Relaxed crystal structures

Ni2TiSn (Fm-3m), relaxed in r2SCAN+rVV10:
{"group": "Fm-3m", "cell": {"a": 6.047}, "sites": [["Ni", "8c", 0.25, 0.25, 0.25], ["Ti", "4a", 0, 0, 0], ["Sn", "4b", 0.5, 0.5, 0.5]]}

ScTi2Sn (Cmcm), no spin, relaxed in r2SCAN+rVV10:
{"group": "Cmcm", "cell": {"a": 5.977, "b": 10.667, "c": 4.823}, "sites": [["Sc", "4c", 0, 0.8313, 0.25], ["Ti", "8g", 0.2577, 0.0733, 0.25], ["Sn", "4c", 0, 0.3328, 0.25]]}

HfZn2Sn (P4/mmm), relaxed in r2SCAN+rVV10:
{"group": "P4/mmm", "cell": {"a": 4.139, "c": 4.101}, "sites": [["Hf", "1a", 0, 0, 0], ["Zn", "2e", 0, 0.5, 0.5], ["Sn", "1c", 0.5, 0.5, 0]]}
